Relaxed point defects in Y4Bi4Sn6RhAuO28 (P1)

Each is one defect in a periodic cell, named by the atoms that it adds and removes. Nearby atoms may have rearranged, and its site needn't be the most stable one. Unless it was free, the lattice is the bulk crystal's, which may come from another functional.

Rh in place of one O atom (Au2Bi8O55Rh3Sn12Y8, charge -3, atomic moments summing to 2 μB), loosely relaxed in r2SCAN:
88
Lattice="-7.4344 -0.0006 -7.3707 7.4387 0.0344 -7.3748 -0.0247 -10.5173 0.0057" pbc="T T T"
Sn -0.017 -5.113 -14.704
O -0.31 -6.381 -13.144
O 0.311 -3.863 -13.065
Bi 1.86 -7.734 -12.858
Au 1.741 -2.402 -12.881
Sn -1.853 -7.711 -12.836
O 0.088 -0.969 -12.721
O -0.285 -8.965 -12.482
Sn -0.04 -10.395 -11.002
Sn 3.667 -10.432 -11.01
O -1.7 -6.879 -10.982
Y 0.007 -5.157 -11.002
O -1.857 -3.972 -11.01
O 1.818 -9.545 -10.929
O 1.848 -6.458 -10.868
O 2.032 -3.695 -10.934
O -1.851 -0.695 -10.857
Y 3.732 -5.295 -10.354
O -4.049 -1.295 -9.619
O 0.403 -1.235 -9.498
O -3.471 -9.187 -9.45
O -0.359 -9.157 -9.363
O 3.991 -9.149 -9.421
O 3.38 -1.226 -9.449
Sn -1.928 -7.815 -9.178
Bi -5.561 -7.734 -9.183
O -3.558 -6.547 -9.177
Bi -1.962 -2.556 -9.196
Bi 5.564 -2.513 -9.167
Bi 1.702 -7.907 -9.109
Sn 5.543 -7.838 -9.105
Sn 1.872 -2.589 -9.135
O -4.039 -3.878 -9.017
O -0.348 -6.524 -8.785
O 0.348 -3.919 -8.838
O 3.447 -3.815 -8.698
O 3.986 -6.576 -8.588
Rh -3.712 -5.234 -7.558
O -1.955 -4.335 -7.569
O -5.589 -6.104 -7.476
O -5.575 -1.456 -7.482
Y -7.441 -10.419 -7.357
Y 3.692 -10.442 -7.352
O 5.613 -1.092 -7.417
Y -3.766 -10.424 -7.319
O 1.799 -9.286 -7.267
O -5.608 -9.135 -7.299
O 5.588 -8.715 -7.259
O -2.099 -8.624 -7.33
Sn -0.063 -5.199 -7.26
O 5.558 -4.222 -7.291
O 1.881 -1.619 -7.293
O -1.933 -1.173 -7.347
Rh 3.709 -5.104 -7.166
Y 0.007 -0.086 -7.219
O 1.853 -5.958 -7.135
O -3.473 -6.393 -5.881
O -0.35 -6.61 -5.748
O 3.468 -3.764 -5.684
O 3.994 -6.384 -5.641
O -0.252 -4.055 -5.606
Sn -1.953 -7.808 -5.475
Bi 1.939 -7.717 -5.513
Rh -4.403 -4.504 -5.47
Bi -2.152 -2.887 -5.513
Au 1.833 -2.576 -5.499
Bi 5.533 -2.416 -5.51
O 3.79 -0.971 -5.408
O -0.544 -9.288 -5.267
O 0.284 -1.292 -5.267
O -4.125 -1.138 -5.276
O -3.53 -9.091 -5.169
O 3.984 -8.91 -5.086
Sn -0.078 -10.494 -3.7
Sn 3.686 -10.403 -3.704
O 1.787 -9.653 -3.748
O 1.782 -6.363 -3.67
Y -0.09 -5.181 -3.674
Y 3.658 -5.096 -3.698
O 1.729 -3.531 -3.712
O -2.031 -6.966 -3.587
O -1.923 -0.831 -3.634
O -1.974 -4.046 -3.49
O 0.279 -1.252 -2.152
O -0.402 -9.2 -2.108
Sn 1.828 -2.547 -1.858
O -0.414 -6.465 -1.509
O 0.321 -3.881 -1.51

Rh in place of one O atom (Au2Bi8O55Rh3Sn12Y8, charge +2, atomic moments summing to 1 μB), loosely relaxed in r2SCAN:
88
Lattice="-7.4344 -0.0006 -7.3707 7.4387 0.0344 -7.3748 -0.0247 -10.5173 0.0057" pbc="T T T"
O -0.493 -6.321 -13.111
O 0.351 -3.841 -13.116
Bi -1.723 -2.427 -12.89
Bi 1.847 -7.899 -12.79
Au 1.975 -2.691 -12.777
O 0.086 -1.036 -12.802
O -0.388 -8.965 -12.541
Sn -0.061 -10.388 -11.104
O 1.806 -9.601 -11.111
Y -0.064 -5.238 -11.064
Sn 3.648 -10.444 -10.983
O -1.959 -6.861 -10.981
O 1.804 -6.434 -10.957
O -1.858 -3.932 -10.975
O 1.909 -3.606 -11
O -1.91 -0.766 -11.045
Y 3.68 -5.268 -10.799
O 0.357 -1.254 -9.608
O -4.105 -1.249 -9.507
O -3.435 -9.191 -9.44
O -0.409 -9.215 -9.437
O 3.952 -9.134 -9.44
Bi -1.624 -2.427 -9.351
O 3.347 -1.202 -9.399
Sn -1.902 -7.826 -9.184
Sn 1.858 -2.58 -9.168
Sn 5.463 -7.762 -9.135
Bi -5.668 -7.737 -9.106
Bi 1.795 -7.7 -9.06
Bi 5.441 -2.676 -9.019
O -3.567 -6.593 -8.895
O -0.35 -6.496 -8.87
O 0.265 -3.852 -8.86
O 3.926 -6.436 -8.819
O -4.161 -4.02 -8.842
O 3.403 -3.887 -8.845
Y -3.739 -10.358 -7.432
Rh -3.837 -5.413 -7.366
O -2.01 -4.529 -7.375
Y 3.588 -10.436 -7.35
Y -0.118 -10.312 -7.265
Y 7.217 -10.238 -7.307
O -5.656 -9.292 -7.286
O 1.766 -9.197 -7.265
O -1.927 -8.66 -7.319
O 5.472 -8.648 -7.298
O -5.678 -6.163 -7.349
O 1.819 -6.034 -7.324
Sn -0.058 -5.181 -7.306
Rh 3.623 -5.131 -7.267
Sn 7.381 -5.133 -7.327
O 5.5 -4.232 -7.335
Rh -3.351 -3.014 -7.283
O 1.763 -1.647 -7.303
O -1.905 -1.113 -7.257
O 5.471 -1.108 -7.348
O -5.1 -1.93 -7.248
O 3.386 -3.903 -5.757
O -3.527 -6.439 -5.727
O -0.407 -6.428 -5.711
O 3.864 -6.433 -5.707
O 0.305 -3.856 -5.73
Sn -1.943 -7.795 -5.467
Sn 5.461 -7.715 -5.48
Au 1.86 -2.572 -5.501
Bi 1.892 -7.772 -5.441
O 3.348 -1.231 -5.273
O -3.483 -9.195 -5.223
O -0.45 -9.182 -5.187
O 3.954 -9.123 -5.193
Bi -1.654 -2.362 -5.203
O 0.323 -1.214 -5.133
O -3.931 -1.483 -5.015
Sn 3.613 -10.446 -3.652
O 1.801 -9.525 -3.668
Y 3.692 -5.149 -3.69
O 1.857 -3.473 -3.688
Sn -0.022 -10.367 -3.55
O -1.988 -6.922 -3.615
O 1.811 -6.362 -3.574
Y -0.1 -5.257 -3.635
O -1.948 -3.991 -3.645
O -1.841 -0.753 -3.647
O -0.441 -9.101 -2.041
O 0.375 -1.097 -1.931
Sn 1.775 -2.541 -1.849
O -0.427 -6.439 -1.527
O 0.254 -3.862 -1.528

Rh in place of one O atom (Au2Bi8O55Rh3Sn12Y8, charge +4, atomic moments summing to 1 μB), loosely relaxed in r2SCAN:
88
Lattice="-7.4344 -0.0006 -7.3707 7.4387 0.0344 -7.3748 -0.0247 -10.5173 0.0057" pbc="T T T"
O -0.508 -6.274 -13.192
O 0.279 -3.732 -13.081
Au 1.868 -2.515 -12.86
Sn -1.95 -7.782 -12.795
Bi -1.865 -2.447 -12.771
Bi 2.081 -7.998 -12.621
O 0.333 -1.126 -12.63
O -0.385 -9.026 -12.377
O 1.815 -6.528 -11.122
Y 3.683 -5.184 -11.057
O 1.849 -3.497 -11.077
O -1.885 -0.783 -11.114
Sn -0.05 -10.421 -10.961
O 1.873 -9.567 -11.042
O -1.953 -6.866 -10.973
Y -0.066 -5.215 -11.03
O -1.898 -3.985 -10.992
Sn 3.71 -10.477 -10.912
O -3.414 -9.144 -9.499
O -0.413 -9.203 -9.364
O 3.335 -1.267 -9.412
O -4.031 -1.193 -9.42
O 0.381 -1.178 -9.437
O 4.01 -9.213 -9.284
Bi -5.254 -7.887 -9.295
Sn 5.483 -7.785 -9.189
Sn 1.784 -2.611 -9.186
Sn -5.576 -2.533 -9.175
Sn -1.849 -7.787 -9.134
Bi 5.36 -2.664 -9.116
Bi 1.894 -7.702 -9.008
Bi -1.981 -2.797 -9.048
O -0.312 -6.482 -8.888
O -4.053 -3.908 -8.856
O 0.258 -3.931 -8.912
O 3.345 -3.938 -8.927
O -3.507 -6.534 -8.823
O 3.912 -6.491 -8.846
Y -0.081 -10.427 -7.366
O -5.72 -5.837 -7.443
Y 7.328 0.018 -7.44
O 1.793 -9.217 -7.292
O -2.009 -8.722 -7.313
O 6.068 -8.486 -7.29
Rh -6.911 -7.518 -7.293
O 1.831 -6.088 -7.325
Rh -3.84 -5.206 -7.283
Sn -0.041 -5.195 -7.311
Rh 3.618 -5.157 -7.309
Sn 7.29 -4.865 -7.342
O -1.945 -4.363 -7.329
O 5.41 -4.132 -7.341
O 1.806 -1.724 -7.286
O -5.55 -1.566 -7.278
O -1.892 -1.172 -7.276
O 5.52 -1.059 -7.295
Y 3.527 -0.099 -7.325
Y -3.609 -0.038 -7.344
O -3.574 -6.559 -5.752
O -4.046 -3.941 -5.757
O 3.899 -6.488 -5.747
O -0.376 -6.436 -5.719
O 3.356 -3.954 -5.744
O 0.314 -3.913 -5.707
Sn -1.885 -7.802 -5.492
Bi 1.868 -7.817 -5.528
Au 1.83 -2.624 -5.477
Bi -1.856 -2.554 -5.403
O -0.377 -9.184 -5.262
O 3.985 -9.207 -5.332
O -4.033 -1.286 -5.199
O 0.308 -1.267 -5.207
O 3.332 -1.309 -5.224
O -3.438 -9.196 -5.139
Sn 3.678 -10.481 -3.684
Sn -0.038 -10.426 -3.662
Y 3.683 -5.173 -3.719
O 1.866 -3.507 -3.664
O -1.871 -0.835 -3.717
O 1.863 -9.513 -3.64
O -1.965 -6.916 -3.644
Y -0.056 -5.229 -3.605
O -1.906 -4.025 -3.601
O 1.838 -6.496 -3.475
O -0.469 -9.156 -2.167
O 0.452 -1.081 -2.049
O 0.229 -3.761 -1.58
O -0.5 -6.375 -1.424

Rh in place of one O atom (Au2Bi8O55Rh3Sn12Y8, charge -2, atomic moments summing to 1 μB), loosely relaxed in r2SCAN:
88
Lattice="-7.4344 -0.0006 -7.3707 7.4387 0.0344 -7.3748 -0.0247 -10.5173 0.0057" pbc="T T T"
Y -0.039 -10.378 -14.691
Sn -0.018 -5.122 -14.726
O -0.317 -6.357 -13.143
O 0.337 -3.819 -13.12
Bi 1.849 -7.76 -12.855
Au 1.779 -2.44 -12.88
Sn -1.863 -7.703 -12.842
O 0.064 -0.982 -12.683
O -0.289 -8.958 -12.488
O 1.993 -3.439 -11.092
Sn -0.057 -10.387 -10.989
Sn 3.667 -10.432 -11.001
O -1.71 -6.866 -10.991
Y -0.039 -5.185 -10.993
O -1.863 -3.956 -11.007
O 1.815 -9.54 -10.946
O 1.868 -6.368 -10.892
O -1.876 -0.702 -10.822
Y 3.792 -5.327 -10.371
O -4.097 -1.236 -9.494
O 0.377 -1.206 -9.462
O -3.472 -9.174 -9.432
O -0.357 -9.134 -9.375
O 3.986 -9.142 -9.424
O 3.377 -1.202 -9.428
Sn -1.926 -7.809 -9.18
Bi -5.577 -7.746 -9.184
O -3.553 -6.539 -9.181
Bi -1.957 -2.553 -9.181
Bi 1.712 -7.889 -9.114
Sn 5.547 -7.852 -9.105
Sn 1.86 -2.546 -9.133
Bi 5.559 -2.528 -9.15
O -4.031 -3.878 -9.018
O 0.383 -3.933 -8.889
O -0.347 -6.511 -8.815
O 3.408 -3.83 -8.773
O 3.995 -6.584 -8.599
Rh -3.698 -5.256 -7.581
O -1.939 -4.343 -7.581
O -5.583 -6.112 -7.479
O 5.592 -1.095 -7.408
Y -3.732 -10.401 -7.338
Y 3.682 -10.436 -7.343
O 1.794 -9.258 -7.296
O -5.61 -9.179 -7.284
O 5.579 -8.723 -7.253
O -2.083 -8.642 -7.333
Sn -0.049 -5.203 -7.281
O 5.555 -4.223 -7.328
O -5.661 -1.63 -7.334
O 1.878 -1.606 -7.281
O -1.925 -1.181 -7.317
O 1.857 -5.975 -7.162
Rh 3.7 -5.103 -7.197
Y 0.007 -0.075 -7.202
O -3.45 -6.415 -5.912
O -0.342 -6.616 -5.766
O 3.995 -6.368 -5.667
O 3.463 -3.763 -5.711
O -0.229 -4.061 -5.623
Sn -1.933 -7.825 -5.475
Bi 1.939 -7.72 -5.515
Rh -4.367 -4.575 -5.477
Bi -2.102 -2.895 -5.514
Au 1.835 -2.574 -5.496
Bi 5.519 -2.39 -5.497
O 3.778 -0.961 -5.379
O -4.152 -1.177 -5.258
O -0.529 -9.297 -5.249
O -3.517 -9.117 -5.178
O 0.274 -1.31 -5.243
O 3.981 -8.899 -5.059
Sn 3.669 -10.4 -3.672
O 1.78 -9.65 -3.735
O 1.791 -6.376 -3.665
Y -0.071 -5.186 -3.681
Y 3.655 -5.088 -3.716
O 1.749 -3.527 -3.71
Sn -0.051 0.007 -3.681
O -2.019 -6.974 -3.593
O -1.925 -0.846 -3.635
O -1.949 -4.042 -3.497
O -0.402 -9.211 -2.094
O 0.31 -1.235 -2.089
Sn 1.821 -2.572 -1.839
O -0.403 -6.488 -1.516
O 0.313 -3.908 -1.545

Rh in place of one Au atom (AuBi8O56Rh3Sn12Y8, charge -2), loosely relaxed in r2SCAN:
88
Lattice="-7.4344 -0.0006 -7.3707 7.4387 0.0344 -7.3748 -0.0247 -10.5173 0.0057" pbc="T T T"
Sn -0.027 -5.136 -14.664
O -0.414 -6.403 -13.103
O 0.291 -3.851 -13.097
Rh 1.849 -2.544 -12.86
Bi 1.872 -7.87 -12.78
Bi -1.726 -2.467 -12.798
O -0.397 -9.133 -12.588
O 0.276 -1.242 -12.601
O 1.803 -9.595 -11.097
Y -0.002 -5.138 -11.054
O -1.904 -0.761 -11.124
Sn -3.79 -10.454 -10.991
Sn -0.051 -10.442 -11.024
Sn 3.649 -10.443 -11.013
O -1.958 -6.918 -11.004
O -1.885 -3.989 -10.958
O 1.831 -3.5 -11.028
O 1.826 -6.386 -10.942
O 3.962 -9.132 -9.452
O -0.467 -9.203 -9.449
O -3.484 -9.145 -9.436
O -4.045 -1.229 -9.435
O 0.377 -1.159 -9.432
O 3.375 -1.213 -9.427
Sn -1.926 -7.801 -9.16
Sn 5.519 -7.784 -9.153
Sn 1.828 -2.575 -9.2
Bi -1.986 -2.729 -9.053
Sn -5.6 -2.559 -9.122
Bi -5.52 -7.629 -9.033
Bi 1.928 -7.628 -9.04
Bi 5.437 -2.724 -9.049
O -3.503 -6.473 -8.863
O -0.378 -6.466 -8.869
O -4.023 -3.891 -8.887
O 0.278 -3.881 -8.872
O 3.406 -3.881 -8.871
O 3.943 -6.476 -8.82
Y -0.083 -10.414 -7.38
Y 3.679 -10.434 -7.354
Y -3.825 -10.503 -7.325
O -5.623 -9.214 -7.273
O 1.817 -9.234 -7.271
O -1.921 -8.681 -7.316
O 5.47 -8.684 -7.318
O -5.596 -6.056 -7.329
O 1.831 -6.049 -7.345
Rh -3.769 -5.159 -7.288
Sn -0.038 -5.17 -7.312
Rh 3.643 -5.151 -7.291
O -1.915 -4.274 -7.328
O 5.508 -4.272 -7.345
O 1.849 -1.685 -7.307
O -5.589 -1.621 -7.301
O -1.909 -1.135 -7.286
O 5.557 -1.12 -7.285
O -3.512 -6.463 -5.724
O 3.912 -6.47 -5.734
O -0.43 -6.394 -5.728
O -4.021 -3.867 -5.723
O 0.367 -3.916 -5.706
O 3.389 -3.924 -5.735
Sn -1.935 -7.788 -5.486
Sn 5.512 -7.779 -5.493
Au 1.858 -2.574 -5.493
Bi 1.887 -7.898 -5.406
Bi -2.039 -2.495 -5.431
O 0.324 -1.213 -5.254
O -3.492 -9.131 -5.196
O -0.407 -9.147 -5.207
O 3.951 -9.14 -5.195
O -4.039 -1.263 -5.228
O 3.345 -1.236 -5.241
Y -3.814 -5.134 -3.776
O 1.801 -9.594 -3.713
Y 3.686 -5.188 -3.702
O 1.881 -3.447 -3.659
O -1.895 -0.774 -3.732
Sn -0.057 -10.449 -3.641
O -1.916 -6.928 -3.621
O 1.813 -6.38 -3.582
Y -0.074 -5.224 -3.646
O -1.914 -4.005 -3.582
O -0.452 -9.212 -2.059
O 0.37 -1.182 -2.084
O -0.38 -6.474 -1.481
O 0.3 -3.906 -1.521
Y -0.025 -10.479 -0.004

Rh in place of one Au atom (AuBi8O56Rh3Sn12Y8, charge -1, atomic moments summing to 1 μB), loosely relaxed in r2SCAN:
88
Lattice="-7.4344 -0.0006 -7.3707 7.4387 0.0344 -7.3748 -0.0247 -10.5173 0.0057" pbc="T T T"
Sn -0.036 -5.143 -14.673
O -0.412 -6.4 -13.101
O 0.308 -3.852 -13.106
Rh 1.86 -2.568 -12.873
Bi 1.863 -7.88 -12.772
Bi -1.749 -2.471 -12.799
O -0.391 -9.142 -12.59
O 0.331 -1.266 -12.573
O 1.802 -9.583 -11.091
Y 3.646 -5.138 -11.094
O -1.895 -0.766 -11.131
Sn -3.784 -10.456 -10.991
Sn -0.046 -10.442 -11.018
Sn 3.641 -10.442 -11.011
O -1.968 -6.917 -11.001
Y -0.006 -5.149 -11.04
O -1.885 -3.981 -10.96
O 1.839 -3.49 -11.031
O 1.826 -6.386 -10.947
O 3.969 -9.134 -9.452
O -0.458 -9.194 -9.449
O -3.48 -9.143 -9.435
O -4.045 -1.231 -9.431
O 0.372 -1.157 -9.427
O 3.376 -1.211 -9.427
Sn -1.923 -7.798 -9.157
Sn 5.514 -7.781 -9.152
Sn 1.826 -2.568 -9.19
Sn -5.607 -2.561 -9.139
Bi -5.52 -7.637 -9.036
Bi 1.916 -7.626 -9.042
Bi -1.983 -2.726 -9.047
Bi 5.44 -2.721 -9.042
O -0.369 -6.468 -8.875
O -4.037 -3.896 -8.889
O 0.273 -3.878 -8.873
O 3.404 -3.879 -8.873
O -3.487 -6.463 -8.828
O 3.945 -6.456 -8.834
Y -0.085 -10.387 -7.398
Y 3.681 -10.433 -7.351
Y -3.815 -10.494 -7.332
O -5.623 -9.223 -7.275
O 1.822 -9.226 -7.273
O -1.915 -8.683 -7.317
O 5.479 -8.682 -7.318
O -5.601 -6.05 -7.337
O 1.83 -6.042 -7.342
Sn -0.045 -5.173 -7.313
Rh -3.79 -5.148 -7.285
Rh 3.639 -5.143 -7.293
O -1.934 -4.289 -7.334
O 5.505 -4.271 -7.343
O 1.845 -1.676 -7.299
O -5.589 -1.649 -7.3
O -1.895 -1.127 -7.274
O 5.563 -1.123 -7.277
O -4.138 -3.912 -5.771
O 3.915 -6.467 -5.741
O -3.506 -6.449 -5.727
O -0.424 -6.398 -5.727
O 0.34 -3.896 -5.717
O 3.399 -3.916 -5.743
Sn -1.935 -7.787 -5.488
Sn 5.513 -7.78 -5.491
Au 1.853 -2.58 -5.494
Bi 1.896 -7.887 -5.407
Bi -1.924 -2.428 -5.406
O -3.491 -9.138 -5.2
O -0.406 -9.149 -5.207
O 3.957 -9.145 -5.198
O -4.055 -1.28 -5.223
O 0.274 -1.257 -5.234
O 3.353 -1.255 -5.232
O -1.894 -0.772 -3.754
O 1.807 -9.602 -3.718
Y 3.688 -5.19 -3.703
O 1.873 -3.461 -3.667
Sn -0.05 -10.434 -3.637
O -1.931 -6.922 -3.622
O 1.819 -6.382 -3.575
Y -0.073 -5.226 -3.643
O -1.914 -3.989 -3.6
O -0.448 -9.204 -2.058
O 0.367 -1.176 -2.084
O -0.378 -6.478 -1.489
O 0.29 -3.904 -1.524
Y -0.039 -10.459 -0.023

Rh in place of one Sn atom (Au2Bi8O56Rh3Sn11Y8, charge -1), loosely relaxed in r2SCAN:
88
Lattice="-7.4344 -0.0006 -7.3707 7.4387 0.0344 -7.3748 -0.0247 -10.5173 0.0057" pbc="T T T"
Sn -0.04 -5.154 -14.691
O -0.435 -6.379 -13.11
O 0.335 -3.862 -13.103
Au 1.855 -2.559 -12.865
Bi 1.9 -7.893 -12.774
Bi -1.889 -2.434 -12.787
O -0.391 -9.123 -12.584
O 0.286 -1.235 -12.604
O 1.812 -9.609 -11.12
Y 3.678 -5.189 -11.07
O -1.896 -0.736 -11.14
Sn -0.052 -10.417 -11.011
Sn 3.662 -10.439 -10.992
O -1.919 -6.897 -10.99
O 1.815 -6.378 -10.955
Y -0.069 -5.219 -10.991
O -1.901 -3.985 -10.977
O 1.862 -3.462 -11.047
O -0.43 -9.169 -9.438
O -3.453 -9.129 -9.439
O 3.976 -9.147 -9.433
O -4.089 -1.2 -9.428
O 0.358 -1.17 -9.445
O 3.364 -1.219 -9.428
Sn 5.502 -7.779 -9.156
Sn -5.601 -2.576 -9.168
Sn 1.816 -2.571 -9.155
Sn -1.9 -7.77 -9.133
Bi 5.446 -2.712 -9.053
Bi -5.513 -7.644 -9.034
Bi 1.839 -7.579 -9.013
Bi -1.913 -2.781 -9.027
O -4.025 -3.892 -8.887
O 0.26 -3.901 -8.903
O 3.386 -3.889 -8.89
O -3.478 -6.464 -8.835
O 3.926 -6.457 -8.842
O -0.344 -6.435 -8.847
Y -3.756 -10.45 -7.373
Y -0.07 -10.407 -7.386
Y 7.357 -10.374 -7.398
Y 3.665 -10.399 -7.349
O -5.612 -9.248 -7.271
O 1.801 -9.206 -7.271
O -1.927 -8.708 -7.319
O 5.499 -8.673 -7.318
O -5.596 -6.046 -7.347
O 1.804 -6.03 -7.324
Rh -3.772 -5.155 -7.297
Rh -0.008 -5.139 -7.297
Rh 3.621 -5.142 -7.295
O -1.893 -4.273 -7.326
O 5.506 -4.269 -7.347
O -5.587 -1.68 -7.288
O 1.828 -1.648 -7.297
O -1.882 -1.146 -7.272
O 5.539 -1.108 -7.281
O 0.245 -3.916 -5.751
O 3.38 -3.903 -5.751
O -3.497 -6.47 -5.741
O 3.906 -6.452 -5.728
O -0.335 -6.431 -5.728
O -4.028 -3.925 -5.746
Sn -1.902 -7.771 -5.508
Sn 5.5 -7.771 -5.488
Au 1.825 -2.601 -5.506
Bi -1.85 -2.527 -5.452
Bi 1.814 -7.834 -5.428
O -0.397 -9.16 -5.209
O -3.465 -9.146 -5.192
O 3.964 -9.135 -5.203
O -4.071 -1.282 -5.228
O 0.273 -1.274 -5.226
O 3.385 -1.256 -5.224
O 1.792 -9.603 -3.703
Y -0.062 -5.239 -3.67
Y 3.676 -5.186 -3.706
O 1.823 -3.508 -3.678
O -1.895 -0.785 -3.74
Sn -0.056 -10.448 -3.63
Sn 3.64 -10.433 -3.627
O -1.934 -6.924 -3.632
O 1.825 -6.389 -3.558
O -1.903 -4.016 -3.585
O -0.459 -9.205 -2.06
O 0.364 -1.185 -2.058
O -0.381 -6.487 -1.5
O 0.29 -3.896 -1.511

Bi in place of one O atom (Au2Bi9O55Rh2Sn12Y8, charge +1, atomic moments summing to 1.9 μB), loosely relaxed in r2SCAN:
88
Lattice="-7.4344 -0.0006 -7.3707 7.4387 0.0344 -7.3748 -0.0247 -10.5173 0.0057" pbc="T T T"
Sn -0.029 -5.168 -14.705
O -0.447 -6.39 -13.138
O 0.286 -3.93 -13.032
Bi 1.771 -7.88 -12.791
Au 1.734 -2.597 -12.738
O -0.018 -1.047 -12.709
O -0.356 -8.993 -12.535
Sn -0.097 -10.386 -11.061
O 1.775 -9.58 -11.068
Sn -3.821 -10.493 -10.962
Sn 3.61 -10.429 -11.019
O -1.862 -6.872 -11.017
O 1.809 -6.41 -10.952
Y -0.079 -5.284 -11.048
Y -3.746 -5.158 -11.004
O 2.018 -3.557 -11.002
O -1.833 -3.917 -10.912
O -1.926 -0.814 -10.892
Y 3.706 -5.266 -10.825
O 0.372 -1.308 -9.633
O 3.958 -9.135 -9.458
O -3.41 -9.21 -9.412
O -0.425 -9.226 -9.398
O -4.183 -1.255 -9.383
O 3.382 -1.206 -9.445
Bi -1.51 -2.441 -9.308
Sn -1.895 -7.799 -9.203
Bi -5.63 -7.757 -9.126
Sn 5.485 -7.797 -9.112
Bi 1.862 -7.681 -9.056
O -3.563 -6.596 -9.05
Bi 5.455 -2.694 -9.067
Sn 1.918 -2.58 -9.147
O -0.324 -6.495 -8.874
O -4.29 -4.05 -8.914
O 0.332 -3.867 -8.885
O 3.919 -6.475 -8.847
O 3.441 -3.904 -8.812
Y -3.637 -10.211 -7.355
O -1.964 -4.51 -7.424
O 5.546 -4.272 -7.359
O 5.495 -1.173 -7.363
Y 7.354 -10.451 -7.325
Y 3.671 -10.42 -7.349
O -5.631 -9.291 -7.279
O 1.865 -9.165 -7.262
O 5.465 -8.723 -7.295
O -1.949 -8.561 -7.305
O -5.669 -6.24 -7.327
O 1.848 -6.032 -7.288
Rh -3.824 -5.499 -7.339
Sn -0.042 -5.178 -7.311
Rh 3.702 -5.185 -7.253
O -5.771 -1.887 -7.294
O 1.815 -1.588 -7.329
O -1.784 -0.992 -7.252
Y -0.044 -10.242 -7.23
Bi -3.657 -2.969 -7.136
O 0.287 -3.761 -5.806
O 3.904 -6.509 -5.717
O -0.401 -6.373 -5.698
O 3.599 -4.015 -5.705
O -3.532 -6.39 -5.611
Au 1.914 -2.57 -5.556
Sn 5.49 -7.775 -5.491
Bi 5.538 -2.511 -5.507
Bi 1.936 -7.762 -5.435
Sn -1.942 -7.722 -5.444
Bi -1.472 -2.284 -5.253
O -3.463 -9.144 -5.215
O -0.411 -9.047 -5.187
O -4.167 -1.298 -5.194
O 3.443 -1.271 -5.24
O 0.251 -1.041 -5.193
O 4 -9.168 -5.131
O 1.868 -3.497 -3.762
O 1.812 -9.567 -3.658
O -1.931 -3.976 -3.69
O -1.903 -0.7 -3.706
Sn -0.069 -10.303 -3.595
O -1.935 -6.911 -3.576
O 1.798 -6.366 -3.59
Y -0.114 -5.274 -3.624
O 0.254 -1.163 -2.099
O -0.421 -9.133 -2.013
Sn 1.676 -2.561 -1.965
O 0.218 -3.932 -1.588
O -0.41 -6.482 -1.51

Bi in place of one O atom (Au2Bi9O55Rh2Sn12Y8, charge +3), loosely relaxed in r2SCAN:
88
Lattice="-7.4344 -0.0006 -7.3707 7.4387 0.0344 -7.3748 -0.0247 -10.5173 0.0057" pbc="T T T"
O -0.454 -6.394 -13.128
O 0.27 -3.911 -13.054
Bi -1.842 -2.476 -12.876
Bi 1.764 -7.882 -12.786
Au 1.77 -2.64 -12.762
O 0.002 -1.085 -12.691
O -0.376 -9 -12.535
Sn -0.087 -10.38 -11.065
O 1.791 -9.608 -11.099
Y -0.067 -5.284 -11.063
Sn 3.632 -10.447 -11.039
O -1.932 -6.859 -11.007
O 1.828 -6.414 -10.961
Y -3.752 -5.154 -11.01
O 1.984 -3.577 -11.014
Sn -3.813 -10.471 -10.94
O -1.833 -3.925 -10.936
O -1.925 -0.81 -10.909
Y 3.705 -5.266 -10.787
O 0.376 -1.282 -9.596
O 3.974 -9.15 -9.473
O 3.387 -1.211 -9.455
O -0.41 -9.215 -9.405
O -3.411 -9.146 -9.42
Bi -1.474 -2.463 -9.342
O -4.181 -1.251 -9.338
Sn -1.875 -7.779 -9.201
Sn 1.922 -2.584 -9.167
Sn 5.482 -7.805 -9.114
Bi 1.86 -7.697 -9.064
O -3.522 -6.481 -8.958
Bi 5.457 -2.689 -9.042
O -0.314 -6.483 -8.901
O -4.314 -4.059 -8.896
O 0.323 -3.858 -8.88
O 3.947 -6.467 -8.8
O 3.425 -3.92 -8.845
Y 3.673 -10.407 -7.361
Y -3.624 -10.128 -7.367
Rh -3.835 -5.479 -7.352
O -1.978 -4.507 -7.367
Y 7.34 -10.418 -7.303
Y -0.05 -10.264 -7.288
O -5.642 -9.278 -7.285
O 1.848 -9.176 -7.273
O 5.472 -8.722 -7.295
O -1.919 -8.554 -7.314
O -5.674 -6.212 -7.322
O 1.831 -6.047 -7.315
Sn -0.053 -5.197 -7.317
Rh 3.638 -5.153 -7.262
Sn 7.374 -5.163 -7.328
O 5.505 -4.257 -7.326
O -5.736 -1.887 -7.278
O 1.845 -1.63 -7.317
O 5.5 -1.163 -7.346
O -1.823 -1.006 -7.251
Bi -3.601 -2.825 -7.247
O 3.413 -3.919 -5.762
O 0.332 -3.818 -5.782
O 3.887 -6.458 -5.71
O -3.521 -6.416 -5.701
O -0.383 -6.408 -5.697
Sn 5.47 -7.764 -5.49
Au 1.905 -2.57 -5.529
Sn -1.915 -7.755 -5.438
Bi 1.942 -7.767 -5.437
O -3.454 -9.15 -5.223
O -0.413 -9.145 -5.212
Bi -1.479 -2.351 -5.217
O -4.103 -1.377 -5.192
O 3.394 -1.255 -5.213
O 3.983 -9.163 -5.141
O 0.384 -1.195 -5.144
O -1.927 -3.979 -3.69
O 1.858 -3.475 -3.74
O -1.86 -0.721 -3.745
Sn -0.039 -10.33 -3.587
O 1.817 -9.562 -3.625
O -1.955 -6.914 -3.584
O 1.81 -6.369 -3.58
Y -0.113 -5.294 -3.626
O 0.239 -1.153 -2.062
O -0.393 -9.108 -2.03
Sn 1.647 -2.556 -1.938
Bi 1.714 -7.758 -1.746
O 0.187 -3.926 -1.582
O -0.403 -6.491 -1.509
